Relaxed structures from a DFT study of interstitial H in amorphous In-Ga-Zn oxide (In:Ga:Zn = 3:1:2)

They can include metastable forms and reference structures, such as a clean host or a free molecule. Learned potentials proposed many of the starting structures, and made any amorphous part.

A periodic cell (Ga12HIn36O96Zn24, charge +1), relaxed in r2SCAN:
169
Lattice="12.8724 0 0 0 12.8724 0 0 0 12.8724" pbc="T T T"
O 8.389 9.4 0.045
O 0.699 3.005 0.111
O 4.552 2.177 0.226
O 8.886 5.169 0.357
In 1.813 7.509 0.439
Zn 8.13 11.437 0.364
In 2.439 11.948 0.414
O 3.922 10.594 0.48
In 11.629 11.789 0.581
Zn 2.424 2.079 0.66
Ga 11.893 2.432 0.9
O 11.989 5.048 1.091
In 5.791 0.844 1.184
Zn 8.484 2.419 1.155
O 7.464 7.212 1.355
Ga 11.953 8.556 1.407
O 12.137 0.655 1.543
In 4.721 4.01 1.535
Ga 0.924 4.513 1.514
Ga 5.1 7.456 1.493
O 10.412 7.539 1.598
Zn 10.253 4.988 1.763
Ga 7.511 5.45 1.826
O 3.298 7.248 1.796
O 2.652 3.715 1.891
O 7.081 3.687 1.887
O 2.305 0.528 2.005
O 10.212 2.92 1.984
In 7.622 9.162 2.037
O 7.333 11.153 2.035
O 0.774 8.403 2.138
O 11.555 10.242 2.116
Zn 4.608 10.566 2.243
O 7.564 1.131 2.304
O 5.594 5.819 2.368
O 12.807 2.934 2.644
O 5.613 8.861 2.613
O 5.055 12.442 2.719
O 4.978 2.371 2.975
O 8.933 5.511 3.205
O 1.159 5.558 3.156
In 0.537 0.853 3.324
In 2.243 7.956 3.5
In 3.679 0.889 3.632
Ga 11.161 2.903 3.56
O 3.355 9.89 3.632
In 7.124 12.405 3.637
In 6.913 2.702 3.74
In 9.81 7.392 3.673
O 8.689 9.081 3.831
Zn 2.351 3.989 4.004
In 12.364 9.996 4.117
O 0.775 11.761 4.104
Zn 5.484 5.941 4.335
O 11.685 7.761 4.366
O 11.574 1.425 4.64
O 2.085 1.964 4.575
In 5.051 8.981 4.698
O 8.887 11.926 4.725
O 8.896 2.673 4.808
O 11.155 4.318 4.813
O 4.03 4.662 4.756
In 12.761 5.895 4.772
O 3.695 7.288 4.82
O 6.412 10.703 4.874
O 6.752 4.393 5.086
O 1.103 8.967 5.106
Ga 8.218 10.273 5.129
O 6.66 1.01 5.151
In 2.341 10.82 5.243
Zn 10.598 12.66 5.2
In 8.844 4.767 5.3
O 6.353 7.447 5.261
O 3.592 12.641 5.485
O 1.627 5.046 5.786
O 9.271 6.79 5.766
O 11.476 11.039 5.818
Ga 8.109 1.55 6.141
Zn 5.165 3.792 6.061
Ga 3.199 6.003 6.075
Zn 5.226 11.689 6.16
O 4.137 10.04 6.342
In 10.891 2.694 6.368
In 2.586 1.308 6.642
O 9.762 0.92 6.708
O 12.636 6.51 6.825
Zn 10.82 7.144 6.864
In 7.606 7.552 6.855
O 8.428 9.645 6.86
O 4.473 2.389 7.133
In 0.735 8.438 7.216
Zn 10.249 10.28 7.222
O 1.492 10.593 7.242
O 0.44 0.742 7.299
O 9.386 4.011 7.274
O 4.399 5.231 7.338
O 2.646 7.392 7.437
Zn 0.888 5.006 7.621
O 12.232 3.63 7.666
Zn 4.164 8.674 7.667
O 11.474 8.872 7.659
O 6.277 12.087 7.708
O 7.414 2.18 7.762
O 1.917 2.946 7.791
In 12.677 11.698 7.789
O 7.393 5.848 8.118
O 6.186 8.626 8.149
In 5.625 1.103 8.291
Ga 0.35 2.204 8.408
O 3.394 0.333 8.507
Ga 7.742 3.907 8.487
O 10.728 11.735 8.492
Zn 9.652 0.607 8.616
In 3.591 3.816 8.694
O 10.227 6.526 8.656
In 7.328 10.663 8.746
Zn 5.588 5.841 8.798
In 2.831 11.223 8.916
In 10.771 4.44 9.043
H 6.062 8.261 9.044
O 10.636 2.154 9.248
O 1.949 5.189 9.345
O 5.953 3.893 9.397
O 3.48 9.306 9.356
O 0.532 8.133 9.455
In 2.513 7.247 9.682
In 11.115 8.176 9.68
O 0.877 11.396 9.725
Zn 8.624 6.36 9.803
O 8.865 9.69 9.756
O 8.424 12.579 9.829
O 8.838 4.34 9.989
O 4.564 6.812 10.022
O 0.405 2.055 10.227
O 5.569 1.112 10.377
Zn 3.382 0.975 10.497
O 12.228 4.683 10.539
O 6.123 10.295 10.542
O 3.335 3.016 10.606
In 10.123 11.348 10.575
Ga 11.459 1.802 10.839
O 11.427 9.797 10.899
O 3.631 11.633 10.881
Zn 0.712 12.83 11.038
In 1.327 3.913 11.078
O 7.506 7.17 11.086
In 0.597 9.647 11.087
O 11.676 0.023 11.203
Zn 7.7 0.818 11.18
Zn 7.528 9.145 11.209
Zn 5.476 12.069 11.157
O 10.381 6.905 11.273
In 5.521 3.112 11.376
In 4.235 9.529 11.458
Zn 5.685 6.488 11.61
O 2.358 8.493 11.573
Zn 9.064 3.799 11.838
O 2.191 0.728 12.031
In 12.077 6.013 12.127
O 7.658 2.44 12.163
O 10.734 2.662 12.271
O 5.396 4.831 12.536
O 6.689 12.596 12.529
O 1.369 5.554 12.627
O 12.676 8.031 12.613
O 5.222 8.071 12.636
O 9.778 11.928 12.584
O 0.628 11.132 12.662
In 9.01 7.322 12.765

A periodic cell (Ga12HIn36O96Zn24, charge +1), relaxed in HSE06:
169
Lattice="12.8724 0 0 0 12.8724 0 0 0 12.8724" pbc="T T T"
O 0.688 2.998 0.104
O 8.36 9.385 0.052
O 4.579 2.162 0.221
O 8.879 5.173 0.362
In 1.815 7.479 0.431
Zn 8.148 11.425 0.359
In 2.432 11.954 0.399
O 3.897 10.597 0.484
In 11.642 11.75 0.634
Zn 2.423 2.072 0.658
Ga 11.893 2.402 0.898
O 11.988 5.051 1.095
In 5.81 0.841 1.178
Zn 8.479 2.432 1.17
O 7.464 7.215 1.362
Ga 11.967 8.518 1.435
In 4.73 4 1.52
Ga 0.918 4.485 1.503
Ga 5.094 7.462 1.492
O 12.138 0.628 1.552
O 10.405 7.543 1.601
Zn 10.247 4.971 1.758
Ga 7.513 5.458 1.831
O 3.295 7.279 1.797
O 2.669 3.709 1.852
O 7.083 3.698 1.907
O 2.309 0.511 2.003
O 10.222 2.911 1.99
In 7.611 9.162 2.039
O 7.37 11.154 2.046
O 0.784 8.315 2.134
O 11.606 10.21 2.153
Zn 4.612 10.583 2.237
O 7.555 1.14 2.309
O 5.587 5.82 2.353
O 12.81 2.89 2.629
O 5.607 8.871 2.61
O 5.072 12.458 2.71
O 4.972 2.382 2.982
O 1.133 5.464 3.157
O 8.934 5.523 3.21
In 0.547 0.845 3.328
In 2.275 8.039 3.489
In 3.684 0.89 3.62
Ga 11.183 2.897 3.557
O 3.364 9.929 3.644
In 7.145 12.409 3.634
In 6.9 2.701 3.743
In 9.813 7.392 3.673
O 8.668 9.056 3.828
Zn 2.351 3.993 3.996
O 0.778 11.773 4.125
In 12.359 10.016 4.156
Zn 5.479 5.941 4.321
O 11.689 7.745 4.347
O 2.097 1.951 4.567
O 11.571 1.434 4.654
In 5.056 8.993 4.697
O 8.9 11.907 4.703
O 8.883 2.694 4.813
O 11.162 4.315 4.798
O 4.021 4.686 4.763
In 12.769 5.896 4.754
O 3.677 7.318 4.816
O 6.42 10.708 4.87
O 6.682 1.01 5.141
O 6.742 4.387 5.085
O 1.101 8.996 5.099
Ga 8.223 10.267 5.118
Zn 10.587 12.668 5.224
In 8.825 4.775 5.29
O 6.328 7.451 5.273
In 2.344 10.84 5.261
O 3.594 12.653 5.478
O 1.627 5.071 5.788
O 9.26 6.785 5.768
O 11.472 11.039 5.83
Ga 8.1 1.587 6.149
Zn 5.144 3.805 6.069
Ga 3.194 6.022 6.065
Zn 5.235 11.693 6.156
In 10.868 2.72 6.349
O 4.141 10.048 6.328
In 2.593 1.304 6.642
O 9.748 0.947 6.71
O 12.639 6.519 6.8
In 7.597 7.563 6.842
O 8.436 9.635 6.842
Zn 10.817 7.126 6.867
O 4.465 2.389 7.146
In 0.74 8.435 7.204
Zn 10.255 10.258 7.249
O 0.47 0.721 7.323
O 9.376 4.022 7.262
O 4.373 5.232 7.346
O 1.492 10.589 7.253
O 2.645 7.41 7.437
Zn 0.874 5.008 7.607
O 12.219 3.615 7.657
Zn 4.156 8.705 7.674
O 11.488 8.851 7.662
O 6.264 12.101 7.725
O 7.386 2.212 7.752
O 1.913 2.941 7.772
In 12.688 11.692 7.806
O 7.398 5.876 8.12
O 6.185 8.642 8.14
In 5.62 1.117 8.298
Ga 0.353 2.201 8.395
O 3.394 0.323 8.509
Ga 7.738 3.929 8.489
O 10.745 11.733 8.488
Zn 9.682 0.604 8.618
In 3.562 3.821 8.688
O 10.261 6.504 8.67
Zn 5.582 5.836 8.786
In 7.305 10.686 8.762
In 2.822 11.231 8.944
In 10.772 4.42 9.047
H 6.07 8.27 9.027
O 10.624 2.175 9.258
O 1.938 5.191 9.342
O 5.959 3.905 9.405
O 3.471 9.321 9.368
O 0.554 8.119 9.451
In 2.522 7.245 9.672
In 11.2 8.111 9.675
O 0.88 11.382 9.739
Zn 8.642 6.363 9.809
O 8.828 9.741 9.755
O 8.453 12.599 9.844
O 8.843 4.346 9.982
O 4.556 6.809 10.014
O 0.397 2.075 10.213
O 5.571 1.12 10.375
Zn 3.375 0.983 10.495
O 12.219 4.699 10.544
O 3.326 3.024 10.593
O 6.103 10.293 10.55
In 10.139 11.333 10.571
Ga 11.46 1.812 10.834
O 11.444 9.773 10.828
O 3.632 11.637 10.897
In 1.307 3.92 11.07
O 7.516 7.168 11.092
In 0.595 9.636 11.1
Zn 0.682 12.814 11.053
O 11.652 0.033 11.166
Zn 7.697 0.832 11.18
Zn 7.524 9.142 11.2
Zn 5.48 12.071 11.162
O 10.389 6.913 11.289
In 5.512 3.117 11.368
In 4.22 9.531 11.468
Zn 5.68 6.491 11.606
O 2.349 8.487 11.577
Zn 9.061 3.803 11.833
O 2.176 0.722 12.025
In 12.068 6.007 12.144
O 7.662 2.45 12.169
O 10.739 2.653 12.275
O 5.386 4.82 12.527
O 6.707 12.593 12.531
O 1.357 5.543 12.621
O 12.674 8.025 12.622
O 5.202 8.067 12.634
O 9.834 11.829 12.598
O 0.619 11.134 12.662
In 9.007 7.325 12.771

A periodic cell (Ga12HIn36O96Zn24, charge +1), relaxed in r2SCAN:
169
Lattice="12.8724 0 0 0 12.8724 0 0 0 12.8724" pbc="T T T"
O 8.378 9.396 0.042
O 0.675 3.02 0.111
O 4.642 2.223 0.281
O 8.867 5.166 0.369
In 1.805 7.544 0.44
Zn 8.137 11.41 0.37
In 2.447 11.964 0.401
O 3.9 10.586 0.507
In 11.615 11.819 0.534
Zn 2.402 2.089 0.646
Ga 11.882 2.423 0.9
O 12.001 5.106 1.085
In 5.806 0.777 1.173
Zn 8.467 2.473 1.192
O 7.439 7.213 1.338
Ga 11.946 8.578 1.409
O 12.129 0.658 1.546
Ga 0.911 4.518 1.518
Ga 5.082 7.463 1.464
O 10.402 7.556 1.59
In 4.712 3.953 1.682
Zn 10.271 5.008 1.751
O 3.284 7.269 1.801
O 2.643 3.697 1.871
O 7.026 3.716 1.889
Ga 7.525 5.471 1.877
O 2.309 0.545 1.996
O 10.205 2.944 1.981
In 7.612 9.159 2.044
O 7.319 11.159 2.034
O 0.768 8.415 2.144
O 11.559 10.272 2.093
O 7.554 1.147 2.302
O 5.567 5.813 2.316
Zn 4.606 10.578 2.256
O 12.787 2.945 2.636
O 5.597 8.87 2.576
O 5.058 12.445 2.734
O 4.975 2.359 3.074
O 1.166 5.53 3.164
O 8.95 5.512 3.203
In 0.535 0.871 3.326
In 2.253 8.004 3.507
In 3.66 0.874 3.649
Ga 11.141 2.908 3.568
O 3.367 9.913 3.648
In 7.144 12.414 3.648
In 9.829 7.397 3.67
In 6.922 2.692 3.767
O 8.728 9.102 3.8
Zn 2.327 3.987 4.043
In 12.374 10.027 4.102
O 0.798 11.784 4.099
Zn 5.47 5.939 4.299
O 11.71 7.778 4.33
O 11.595 1.435 4.637
O 2.087 1.985 4.59
O 4.037 4.665 4.74
In 5.072 8.99 4.696
O 8.921 11.925 4.698
O 8.913 2.67 4.756
O 11.178 4.32 4.819
In 12.769 5.913 4.768
O 3.709 7.307 4.821
O 6.434 10.708 4.877
O 6.443 7.446 5.043
O 6.777 4.403 5.076
O 1.107 9.001 5.105
Ga 8.247 10.278 5.108
O 6.713 0.994 5.186
Zn 10.618 12.671 5.197
In 8.884 4.743 5.314
In 2.352 10.847 5.263
O 3.61 12.664 5.504
O 9.31 6.774 5.74
O 1.639 5.06 5.793
O 11.498 11.057 5.817
Ga 8.164 1.59 6.146
Zn 5.185 3.832 6.079
Ga 3.203 6.027 6.073
Zn 5.241 11.703 6.171
O 4.143 10.052 6.336
In 10.993 2.692 6.4
O 9.811 0.943 6.697
In 2.673 1.388 6.679
In 7.597 7.508 6.721
O 12.643 6.541 6.809
O 8.451 9.611 6.819
Zn 10.822 7.155 6.878
O 4.558 2.41 7.144
In 0.717 8.475 7.215
Zn 10.248 10.325 7.236
O 0.483 0.822 7.296
O 9.443 3.983 7.256
O 4.469 5.333 7.311
O 1.497 10.615 7.254
O 2.624 7.412 7.436
Zn 0.917 5.059 7.633
Zn 4.199 8.664 7.649
O 12.31 3.664 7.685
O 11.449 8.887 7.655
O 7.459 2.179 7.776
In 12.707 11.773 7.784
O 6.247 11.988 7.781
O 2.066 3.01 7.893
O 6.145 8.366 7.997
O 7.399 5.803 8.072
In 5.675 1.078 8.28
Ga 0.47 2.271 8.426
O 3.394 0.325 8.502
Ga 7.661 3.917 8.536
O 10.758 11.778 8.477
Zn 9.651 0.667 8.606
Zn 5.618 6.377 8.595
In 7.115 10.266 8.589
O 10.235 6.53 8.66
In 3.731 4.045 8.833
In 2.853 11.207 8.927
In 10.768 4.439 9.027
O 10.676 2.196 9.238
O 1.886 5.237 9.366
O 3.515 9.262 9.357
O 5.955 3.83 9.469
O 0.498 8.181 9.459
Zn 8.605 6.362 9.74
In 2.47 7.282 9.687
In 11.059 8.227 9.677
O 8.841 9.691 9.687
O 0.893 11.422 9.725
O 8.53 12.723 9.911
O 8.829 4.35 9.988
O 4.385 6.387 10.037
O 0.439 2.063 10.24
Zn 3.376 1.031 10.441
O 5.479 1.075 10.355
O 6.117 10.245 10.524
In 10.088 11.383 10.53
O 12.19 4.668 10.571
O 3.349 3.101 10.686
Ga 11.48 1.817 10.827
O 11.384 9.838 10.92
O 3.666 11.612 10.88
Zn 5.564 12.072 11.025
Zn 0.739 12.858 11.034
In 1.308 3.935 11.075
O 7.529 7.164 11.072
In 0.565 9.68 11.083
O 11.703 0.044 11.229
Zn 7.578 9.166 11.177
O 10.38 6.936 11.275
Zn 7.926 0.818 11.359
In 5.58 2.99 11.373
Zn 5.715 6.603 11.432
In 4.222 9.577 11.477
O 2.342 8.526 11.569
Zn 9.11 3.821 11.827
O 2.243 0.753 12.019
H 4.187 4.976 12.102
In 12.087 6.05 12.11
O 7.649 2.492 12.199
O 10.717 2.644 12.27
O 5.089 4.891 12.455
O 6.707 12.586 12.498
O 1.396 5.572 12.627
O 5.161 8.031 12.588
O 12.671 8.062 12.612
O 9.742 11.994 12.56
O 0.632 11.159 12.653
In 9.009 7.318 12.767

A periodic cell (Ga12HIn36O96Zn24, charge +1), relaxed in HSE06:
169
Lattice="12.8724 0 0 0 12.8724 0 0 0 12.8724" pbc="T T T"
O 8.342 9.377 0.042
O 0.658 3.011 0.103
O 4.68 2.212 0.287
O 8.861 5.171 0.371
In 1.806 7.507 0.43
Zn 8.156 11.404 0.358
In 2.437 11.968 0.414
O 3.905 10.621 0.499
Zn 2.387 2.081 0.646
In 11.647 11.776 0.596
Ga 11.875 2.393 0.898
O 12 5.109 1.09
In 5.832 0.758 1.151
Zn 8.453 2.487 1.194
O 7.439 7.215 1.347
Ga 11.962 8.537 1.439
Ga 0.902 4.488 1.512
Ga 5.079 7.468 1.468
O 12.131 0.634 1.561
O 10.396 7.559 1.595
In 4.719 3.94 1.678
Zn 10.264 4.994 1.745
O 2.657 3.691 1.829
O 3.284 7.3 1.799
O 7.027 3.726 1.909
Ga 7.528 5.478 1.881
O 2.307 0.533 2.007
O 10.208 2.935 1.983
In 7.599 9.166 2.037
O 7.326 11.167 2.029
O 0.779 8.314 2.139
O 11.618 10.235 2.141
Zn 4.623 10.599 2.247
O 7.542 1.157 2.299
O 5.559 5.81 2.303
O 12.785 2.906 2.62
O 5.593 8.878 2.578
O 5.071 12.475 2.723
O 4.96 2.398 3.116
O 1.139 5.439 3.169
O 8.95 5.525 3.207
In 0.541 0.869 3.34
In 2.282 8.081 3.493
In 3.668 0.887 3.64
Ga 11.155 2.905 3.56
In 7.166 12.42 3.64
In 9.826 7.4 3.67
O 3.376 9.954 3.651
In 6.914 2.692 3.77
O 8.701 9.08 3.792
Zn 2.323 3.988 4.052
In 12.363 10.049 4.148
O 0.794 11.796 4.125
Zn 5.471 5.938 4.288
O 11.706 7.755 4.323
O 11.589 1.445 4.648
O 2.093 1.977 4.588
In 5.072 9.002 4.693
O 8.935 11.903 4.662
O 8.899 2.692 4.761
O 11.181 4.32 4.798
O 4.025 4.699 4.754
In 12.776 5.912 4.755
O 3.685 7.342 4.819
O 6.44 10.715 4.864
O 6.769 4.399 5.077
O 6.411 7.45 5.064
O 1.103 9.028 5.095
Ga 8.249 10.273 5.094
O 6.739 0.994 5.175
Zn 10.6 12.678 5.222
In 8.867 4.754 5.306
In 2.354 10.866 5.273
O 3.609 12.677 5.494
O 9.292 6.775 5.745
O 1.639 5.083 5.798
O 11.485 11.057 5.833
Zn 5.163 3.842 6.08
Ga 3.201 6.046 6.064
Ga 8.154 1.633 6.159
Zn 5.248 11.708 6.157
O 4.145 10.062 6.319
In 10.97 2.722 6.373
O 9.795 0.973 6.699
In 2.673 1.377 6.681
In 7.585 7.521 6.716
O 12.648 6.545 6.79
O 8.45 9.61 6.803
Zn 10.822 7.138 6.874
O 4.549 2.402 7.145
O 9.447 3.994 7.237
In 0.726 8.466 7.2
O 0.519 0.791 7.325
O 4.444 5.332 7.323
Zn 10.247 10.3 7.276
O 1.497 10.609 7.26
O 2.624 7.428 7.436
Zn 0.911 5.053 7.625
O 12.303 3.645 7.67
Zn 4.189 8.694 7.655
O 11.467 8.865 7.655
O 7.421 2.221 7.768
In 12.719 11.759 7.801
O 6.238 11.996 7.784
O 2.059 2.998 7.879
O 6.14 8.382 7.982
O 7.402 5.822 8.076
In 5.664 1.08 8.277
Ga 0.465 2.262 8.418
O 3.407 0.316 8.506
Ga 7.635 3.94 8.547
O 10.781 11.773 8.48
Zn 9.704 0.66 8.607
Zn 5.608 6.369 8.588
In 7.087 10.27 8.585
O 10.268 6.508 8.67
In 3.71 4.023 8.818
In 2.844 11.215 8.943
In 10.769 4.417 9.023
O 10.69 2.211 9.247
O 1.9 5.232 9.364
O 3.496 9.28 9.363
O 5.931 3.857 9.477
O 0.524 8.161 9.456
Zn 8.627 6.362 9.747
In 2.483 7.282 9.677
In 11.161 8.151 9.67
O 8.794 9.758 9.678
O 0.901 11.409 9.74
O 8.593 12.755 9.938
O 8.831 4.348 9.974
O 4.395 6.448 10.041
O 0.438 2.078 10.232
O 5.526 1.083 10.352
Zn 3.385 1.016 10.451
O 6.087 10.23 10.521
In 10.106 11.368 10.539
O 12.192 4.689 10.562
O 3.346 3.089 10.674
Ga 11.485 1.82 10.832
O 11.41 9.811 10.831
O 3.671 11.623 10.877
Zn 5.567 12.058 11.026
Zn 0.721 12.846 11.05
In 1.294 3.937 11.066
O 7.54 7.162 11.075
In 0.569 9.669 11.094
O 11.694 0.053 11.224
Zn 7.574 9.165 11.159
Zn 7.842 0.87 11.289
O 10.386 6.936 11.29
In 5.554 3.01 11.369
Zn 5.715 6.62 11.446
In 4.207 9.58 11.483
O 2.336 8.524 11.579
Zn 9.101 3.825 11.82
O 2.238 0.738 12.026
H 4.168 4.99 12.119
In 12.079 6.038 12.125
O 7.626 2.521 12.191
O 10.717 2.643 12.272
O 5.071 4.892 12.452
O 6.734 12.582 12.485
O 1.387 5.556 12.618
O 5.149 8.042 12.598
O 12.668 8.051 12.62
O 9.825 11.841 12.591
O 0.636 11.148 12.665
In 9.006 7.324 12.772

A periodic cell (Ga12HIn36O96Zn24, charge +1), relaxed in r2SCAN:
169
Lattice="12.8724 0 0 0 12.8724 0 0 0 12.8724" pbc="T T T"
O 0.65 3.027 0.147
O 8.321 9.369 0.051
O 4.688 2.212 0.241
O 8.885 5.115 0.228
In 1.713 7.617 0.445
Zn 8.103 11.312 0.44
O 3.88 10.615 0.497
In 11.558 11.886 0.487
In 2.383 11.958 0.544
Zn 2.37 2.1 0.619
Ga 11.864 2.438 0.943
O 11.879 5.012 1.114
Ga 7.138 5.287 1.094
In 5.793 0.734 1.172
Zn 8.489 2.402 1.234
O 7.434 7.085 1.293
Ga 4.932 7.423 1.45
Ga 11.88 8.68 1.385
O 12.165 0.662 1.528
In 4.666 3.876 1.649
Ga 0.838 4.523 1.571
O 10.385 7.608 1.551
Zn 10.113 4.919 1.784
O 3.153 7.295 1.81
O 2.603 3.692 1.874
O 7.088 3.667 1.914
O 2.312 0.592 2.021
O 10.21 2.85 1.998
O 11.47 10.366 2.05
In 7.549 9.02 2.054
O 7.243 11.039 2.077
O 5.431 5.759 2.216
O 0.692 8.553 2.173
Zn 4.633 10.556 2.245
O 7.543 1.077 2.297
O 5.535 8.787 2.556
O 12.758 2.947 2.687
O 5.041 12.43 2.742
O 4.991 2.349 3.075
O 1.145 5.553 3.182
In 0.53 0.897 3.35
O 9.155 5.447 3.327
In 2.169 8.012 3.527
Ga 11.076 2.873 3.633
O 3.357 9.909 3.629
In 3.681 0.881 3.686
In 9.856 7.343 3.651
In 7.147 12.371 3.655
In 6.955 2.69 3.767
O 8.667 8.997 3.8
O 0.808 11.781 4.043
Zn 2.345 3.988 4.053
In 12.369 10.04 4.058
Zn 5.618 5.829 4.199
O 11.719 7.788 4.339
O 2.106 1.994 4.626
O 11.621 1.382 4.654
O 8.991 2.649 4.689
O 4.065 4.701 4.733
In 5.02 8.952 4.69
O 8.944 11.834 4.654
In 12.75 5.875 4.793
O 11.294 4.226 4.93
O 3.606 7.347 4.855
O 6.409 10.664 4.892
O 6.372 7.396 5.045
O 6.826 4.367 5.115
O 1.083 9.04 5.116
Ga 8.225 10.213 5.08
O 6.814 0.982 5.16
In 2.344 10.854 5.237
Zn 10.594 12.65 5.178
In 8.98 4.714 5.311
O 3.603 12.62 5.494
O 1.645 5.017 5.839
O 9.311 6.772 5.779
O 11.537 11.072 5.808
Ga 3.226 5.993 6.045
Ga 8.233 1.636 6.126
Zn 5.184 3.834 6.097
Zn 5.235 11.681 6.195
O 4.114 10.04 6.36
In 11.164 2.619 6.485
O 9.847 0.937 6.701
In 2.742 1.388 6.699
In 7.585 7.462 6.681
O 12.632 6.574 6.802
O 8.452 9.594 6.81
O 4.686 2.199 6.851
Zn 10.805 7.177 6.892
O 9.544 3.925 7.231
In 0.692 8.508 7.202
Zn 10.261 10.347 7.179
O 1.48 10.64 7.242
O 0.513 0.925 7.326
O 4.471 5.321 7.331
O 2.579 7.381 7.467
Zn 4.166 8.603 7.609
Zn 0.9 5.187 7.661
O 11.43 8.902 7.659
O 7.501 2.18 7.778
O 12.438 3.676 7.784
In 12.727 11.844 7.778
O 6.248 11.976 7.806
O 6.136 8.335 7.962
O 7.383 5.762 8.076
O 2.34 2.931 8.155
In 5.683 1.103 8.274
O 10.773 11.794 8.447
O 3.422 0.26 8.479
Ga 0.647 2.33 8.515
Ga 7.615 3.905 8.537
In 7.133 10.232 8.55
Zn 9.587 0.697 8.607
Zn 5.631 6.445 8.581
O 10.232 6.523 8.673
In 2.886 11.131 8.854
In 3.734 4.287 9.045
In 10.752 4.43 9.002
O 10.688 2.183 9.237
O 1.768 5.296 9.427
O 3.55 9.199 9.359
O 5.883 3.73 9.468
O 0.473 8.241 9.452
In 2.426 7.33 9.709
In 11.017 8.263 9.672
O 8.87 9.651 9.661
O 0.943 11.451 9.719
Zn 8.603 6.339 9.755
O 8.521 12.713 9.928
O 8.793 4.317 9.966
O 4.352 6.285 10.014
O 0.468 2.097 10.317
O 5.412 1.107 10.36
Zn 3.474 0.67 10.489
O 6.157 10.205 10.497
In 10.079 11.367 10.459
O 12.026 4.699 10.666
Ga 11.505 1.784 10.809
O 3.795 11.568 10.772
Zn 5.746 12.067 10.937
O 7.481 7.147 11.041
O 11.361 9.867 10.957
O 3.298 3.635 11.113
Zn 7.596 9.113 11.142
In 0.546 9.726 11.067
Zn 0.764 12.844 11.072
O 11.708 0.004 11.221
In 1.108 4.049 11.162
O 10.339 7.002 11.265
In 5.868 2.948 11.451
Zn 5.678 6.46 11.471
In 4.241 9.582 11.484
Zn 8.301 0.621 11.642
H 3.606 4.399 11.625
O 2.313 8.574 11.574
Zn 9.224 3.733 11.763
O 2.309 0.715 12.025
O 7.821 2.374 12.216
In 11.953 6.098 12.226
O 10.739 2.55 12.272
O 9.624 12.09 12.524
O 6.727 12.547 12.516
O 5.823 4.816 12.576
O 5.054 7.938 12.558
O 12.62 8.119 12.614
O 1.254 5.635 12.705
O 0.613 11.2 12.653
In 8.994 7.319 12.772
